Relaxed surfaces of LaScO3 (Pnma)

Miller indices refer to the conventional cell with roughly a = 5.8 Å, b = 8.1 Å, c = 5.7 Å. A slab's termination, or an adsorbate's site, needn't be the most stable one. Unless it was free, the lattice is the bulk crystal's, which may come from another functional.

A (001) slab (16 La, 48 O and 16 Sc atoms), relaxed in r2SCAN:
80
Lattice="8.097 0 0 0 11.5914 0 0 0 26.4768" pbc="T T F"
O 0.06 0.872 8.11
O 3.969 0.872 8.11
O 0.06 6.668 8.11
O 3.969 6.668 8.11
O 6.063 3.208 8.405
O 6.063 9.004 8.405
La 6.063 5.619 8.733
La 6.063 11.414 8.733
La 2.015 5.645 8.905
La 2.015 11.441 8.905
Sc 4.117 2.688 8.977
Sc 8.009 2.688 8.977
Sc 4.117 8.484 8.977
Sc 8.009 8.484 8.977
O 2.015 3.108 9.1
O 2.015 8.904 9.1
O 4.353 4.579 10.132
O 7.773 4.579 10.132
O 4.353 10.375 10.132
O 7.773 10.375 10.132
O 4.393 1.839 10.738
O 7.734 1.839 10.738
O 4.393 7.635 10.738
O 7.734 7.635 10.738
O 2.015 0.286 11.174
O 2.015 6.082 11.174
La 6.063 3.21 11.743
La 6.063 9.006 11.743
Sc 4.03 0.041 11.771
Sc 8.096 0.041 11.771
La 2.015 2.741 11.806
Sc 4.03 5.837 11.771
Sc 8.096 5.837 11.771
La 2.015 8.536 11.806
O 6.063 5.656 12.321
O 6.063 11.452 12.321
O 0.465 4.163 12.97
O 3.564 4.163 12.97
O 0.465 9.958 12.97
O 3.564 9.958 12.97
O 0.465 1.265 13.442
O 3.564 1.265 13.442
O 0.465 7.06 13.442
O 3.564 7.06 13.442
O 6.063 2.758 14.092
O 6.063 8.554 14.092
Sc 4.03 2.939 14.641
Sc 8.096 2.939 14.641
La 2.015 5.638 14.606
Sc 4.03 8.734 14.641
Sc 8.096 8.734 14.641
La 2.015 11.434 14.606
La 6.063 0.312 14.669
La 6.063 6.108 14.669
O 2.015 3.184 15.238
O 2.015 8.979 15.238
O 4.393 4.737 15.675
O 7.734 4.737 15.675
O 4.393 10.533 15.675
O 7.734 10.533 15.675
O 4.353 1.681 16.28
O 7.773 1.681 16.28
O 4.353 7.477 16.28
O 7.773 7.477 16.28
O 2.015 0.21 17.312
O 2.015 6.006 17.312
Sc 4.117 5.586 17.435
Sc 8.009 5.586 17.435
Sc 4.117 11.382 17.435
Sc 8.009 11.382 17.435
La 2.015 2.747 17.508
La 2.015 8.543 17.508
La 6.063 2.721 17.679
La 6.063 8.517 17.679
O 6.063 0.31 18.007
O 6.063 6.106 18.007
O 0.06 3.77 18.303
O 3.969 3.77 18.303
O 0.06 9.566 18.303
O 3.969 9.566 18.303
